Relaxed surfaces of CaNb3O6 (Immm)

Miller indices refer to the conventional cell with roughly a = 6.7 Å, b = 7.1 Å, c = 10.3 Å. A slab's termination, or an adsorbate's site, needn't be the most stable one. Unless it was free, the lattice is the bulk crystal's, which may come from another functional.

A (101) slab with H added as an adsorbate (Ca8HNb24O48), relaxed in RPBE with the first 52 atoms held:
81
Lattice="7.1836 0 0 0.0356 12.4226 0 0 0 25.32" pbc="T T F"
O 6.149 1.097 6.405
O 4.038 4.767 6.405
O 2.575 7.309 6.405
O 0.464 10.978 6.405
O 1.92 1.106 6.602
O 5.53 7.317 6.602
Ca 4.01 2.309 6.994
Ca 0.436 8.52 6.994
Nb 0.333 2.007 7.462
Nb 5.511 5.493 7.462
Nb 2.473 5.558 7.473
Nb 3.943 8.218 7.462
Nb 1.937 11.704 7.462
Nb 6.083 11.77 7.473
O 6.091 3.507 7.708
O 1.882 3.583 7.72
O 0.469 6.039 7.721
O 2.517 9.718 7.708
O 5.491 9.795 7.72
O 4.078 12.25 7.721
O 3.645 2.099 9.386
O 0.071 8.31 9.386
O 0.672 2.022 9.463
O 5.694 5.779 9.462
O 4.282 8.233 9.463
O 2.12 11.99 9.462
Nb 0.066 0.039 9.677
Nb 3.675 6.25 9.677
Nb 4.161 0.121 9.768
Nb 2.195 3.538 9.768
Nb 0.587 6.333 9.768
Nb 5.805 9.749 9.768
Ca 5.639 3.246 10.031
Ca 2.065 9.458 10.031
O 0.531 4.441 10.484
O 4.141 10.652 10.484
O 5.76 0.818 10.829
O 3.601 4.571 10.829
O 2.186 7.029 10.829
O 7.21 10.782 10.829
O 3.571 0.42 11.991
O 2.156 2.878 11.991
O 7.181 6.631 11.991
O 5.766 9.09 11.991
O 5.225 3.008 12.336
O 1.651 9.219 12.336
Ca 0.118 4.203 12.789
Ca 3.727 10.414 12.789
Nb 5.17 1.117 13.052
Nb 3.561 3.911 13.052
Nb 1.596 7.328 13.052
Nb 7.171 10.123 13.052
Nb 2.079 1.182 13.133
Nb 5.691 7.413 13.141
O 0.092 1.686 13.388
O 2.105 5.352 13.434
O 5.097 5.428 13.368
O 3.676 7.876 13.362
O 5.723 11.566 13.42
O 1.544 11.658 13.481
O 0.278 10.063 15.04
O 5.293 1.427 15.072
O 3.875 3.865 15.079
O 6.851 3.937 15.132
O 1.72 7.623 15.094
O 3.318 10.149 15.109
Nb 3.285 1.875 15.344
Nb 0.256 1.946 15.38
Nb 5.426 5.443 15.367
Nb 6.905 8.094 15.354
Nb 3.864 8.17 15.364
Nb 1.902 11.586 15.568
Ca 1.753 5.144 15.842
Ca 5.404 11.325 15.882
O 0.193 0.185 16.236
O 3.842 6.334 16.223
O 3.301 0.143 16.445
O 1.735 2.698 16.409
O 6.799 6.347 16.419
O 5.346 8.879 16.418
H 1.647 10.666 17.122
